Relaxed point defects in DyAlO3 (Pnma)

Each is one defect in a periodic cell, named by the atoms that it adds and removes. Nearby atoms may have rearranged, and its site needn't be the most stable one. Unless it was free, the lattice is the bulk crystal's, which may come from another functional.

One O vacancy (Al40Dy40O119, charge +1, atomic moments summing to 0.5 μB), relaxed in r2SCAN:
199
Lattice="5.319 7.3711 -10.3412 5.319 -7.3711 -10.3412 -10.638 7.3711 -5.1706" pbc="T T T"
O 2.786 5.499 -23.728
Dy -0.29 5.524 -23.191
O 1.107 4.023 -22.197
O 1.126 7.09 -22.206
O 3.764 4.022 -21.754
O -1.548 7.043 -21.755
Al 10.634 0 -20.675
Al 0.005 3.686 -20.683
Al 5.314 3.684 -20.677
Dy 2.393 5.525 -20.721
Al 0.003 7.379 -20.676
Dy 8.247 1.843 -20.617
Dy -2.385 9.214 -20.616
O 0.127 5.537 -20.257
O 6.87 0.323 -19.607
O 1.559 3.363 -19.607
O 6.87 3.362 -19.607
O 1.555 7.699 -19.603
O 9.529 0.328 -19.166
O -1.096 3.365 -19.164
O 4.214 3.36 -19.163
O -1.102 7.702 -19.169
O -2.541 5.529 -18.522
O 2.773 5.53 -18.521
Dy 0.277 1.843 -18.156
Dy 5.593 1.843 -18.154
Al 2.66 0.002 -18.088
Al 7.973 -0.001 -18.093
Al -2.655 3.686 -18.097
Al 2.659 3.684 -18.088
Al -2.657 7.376 -18.1
Al 2.656 7.371 -18.083
Dy 0.27 9.214 -18.146
Al -2.657 11.052 -18.1
Dy -0.27 5.526 -18.037
O -2.768 1.843 -17.674
O 2.543 1.843 -17.656
O 7.866 1.843 -17.658
O -2.773 9.214 -17.661
O 1.101 -0.327 -17.018
O 6.423 -0.329 -17.021
O -4.206 4.01 -17.005
O 1.101 4.012 -17.019
O 6.423 4.014 -17.021
O -4.215 7.04 -17.022
O 1.103 7.038 -17.017
O -4.215 11.387 -17.022
O 3.762 -0.326 -16.576
O -1.558 4.009 -16.571
O 3.762 4.012 -16.576
O -1.55 7.05 -16.585
O -0.118 1.843 -15.937
O 5.204 1.843 -15.942
O -0.105 9.214 -15.942
Dy 2.383 -1.842 -15.57
Dy 7.699 -1.841 -15.568
Dy 2.384 5.527 -15.57
Dy -2.933 5.553 -15.607
Al -0.004 0.002 -15.506
Al 5.319 0 -15.505
Dy -2.384 1.843 -15.472
Al -0.004 3.683 -15.506
Al 5.319 3.685 -15.505
Al -5.318 7.37 -15.503
Al 0.003 7.372 -15.505
Al -5.318 11.057 -15.503
Dy 2.939 1.842 -15.443
Dy -2.378 9.214 -15.447
O 0.107 -1.836 -15.064
O 5.433 -1.842 -15.07
O -5.188 5.52 -15.057
O 0.107 5.522 -15.064
O 5.433 5.528 -15.07
O -5.188 12.908 -15.057
O 6.878 -4.009 -14.435
O 1.548 0.331 -14.431
O 6.878 0.327 -14.438
O -3.756 0.373 -14.39
O -3.757 3.312 -14.389
O 1.548 3.354 -14.431
O 6.877 3.358 -14.438
O -3.761 7.707 -14.44
O 1.559 7.694 -14.434
O -3.761 10.72 -14.44
O 4.215 0.326 -13.99
O -1.137 0.357 -13.972
O -1.137 3.329 -13.971
O 4.215 3.359 -13.99
O -1.098 7.705 -13.993
O -1.098 10.722 -13.993
O 2.769 -1.842 -13.354
O 2.769 5.527 -13.354
O -2.533 5.558 -13.387
Al -2.667 -0.115 -12.958
Dy -5.078 1.843 -12.998
Dy 0.303 1.843 -12.993
Dy 5.594 1.843 -12.984
Al -2.667 3.8 -12.957
Dy -5.041 9.214 -12.99
Dy 0.28 9.214 -12.986
Al 2.664 -3.686 -12.921
Dy -0.253 -1.862 -12.857
Dy 5.042 -1.846 -12.859
Al 2.664 -0.001 -12.918
Al 2.664 3.687 -12.918
Dy -0.253 5.547 -12.857
Dy 5.042 5.531 -12.859
Al -2.657 7.383 -12.925
Al 2.664 7.371 -12.921
Al -2.657 11.045 -12.925
Dy -5.609 5.532 -12.85
O 2.556 1.842 -12.48
O -2.775 9.214 -12.479
O 1.097 -0.325 -11.853
O -4.194 3.967 -11.865
O 1.097 4.01 -11.854
O -4.212 7.033 -11.855
O 1.107 -3.361 -11.846
O 1.107 7.046 -11.846
O 3.765 -3.356 -11.405
O -1.589 -0.287 -11.427
O 3.764 -0.336 -11.402
O -6.867 4.014 -11.414
O -1.589 3.972 -11.427
O 3.764 4.021 -11.403
O -6.876 7.04 -11.406
O -1.556 7.035 -11.413
O 3.765 7.041 -11.405
O -6.876 11.387 -11.406
O 5.211 -5.528 -10.766
O -5.421 1.843 -10.78
O -0.134 1.843 -10.788
O 5.201 1.843 -10.773
O -5.429 9.214 -10.774
O -0.118 9.214 -10.773
Dy 2.377 -1.842 -10.4
Dy -2.926 5.532 -10.379
Dy 2.377 5.528 -10.4
Al 5.315 -3.686 -10.333
Al -0.002 0.01 -10.342
Dy 2.941 1.842 -10.267
Al -5.317 3.678 -10.335
Al -0.002 3.675 -10.342
Al -5.314 7.37 -10.341
Al -0.005 7.372 -10.336
Dy -7.699 9.214 -10.271
Dy -2.386 9.214 -10.268
Dy -2.385 1.843 -10.236
O 0.092 -1.833 -9.913
O -5.192 5.52 -9.915
O 0.092 5.519 -9.913
O 1.55 0.331 -9.267
O -3.764 3.358 -9.261
O 1.55 3.354 -9.267
O -3.76 7.693 -9.266
O 4.21 -4.014 -8.825
O -1.115 0.339 -8.833
O 4.217 0.322 -8.818
O -1.115 3.346 -8.833
O -6.421 3.355 -8.828
O 4.217 3.363 -8.818
O -6.415 7.691 -8.823
O -1.105 7.697 -8.822
O 2.77 -1.842 -8.188
O -7.86 5.528 -8.18
O -2.546 5.527 -8.18
O 2.77 5.527 -8.188
Al 2.654 -3.685 -7.752
Dy 0.277 1.843 -7.806
Al -7.973 7.371 -7.755
Dy -0.275 -1.845 -7.687
Al 2.656 0.001 -7.75
Al -2.663 3.686 -7.742
Al 2.656 3.684 -7.75
Dy -5.589 5.53 -7.696
Dy -0.274 5.53 -7.687
O -2.778 1.843 -7.314
O 2.545 1.843 -7.315
O 1.101 -0.327 -6.682
O -4.216 4.019 -6.676
O 1.101 4.013 -6.682
O -9.525 7.047 -6.663
O -1.554 -0.327 -6.237
O -6.869 4.006 -6.244
O -1.554 4.013 -6.238
O -6.877 7.047 -6.23
O -0.114 1.843 -5.596
Dy -8.252 5.504 -5.266
Dy 2.38 -1.844 -5.227
Al 0.001 -0.001 -5.165
Al -5.316 3.684 -5.164
Al 0.001 3.687 -5.165
Dy -2.382 1.842 -5.098
O 1.559 0.324 -4.093
O -3.76 3.362 -4.093
O -1.099 0.325 -3.647
O -1.099 3.36 -3.647
Dy 0.278 1.843 -2.646
O -2.769 1.843 -2.146
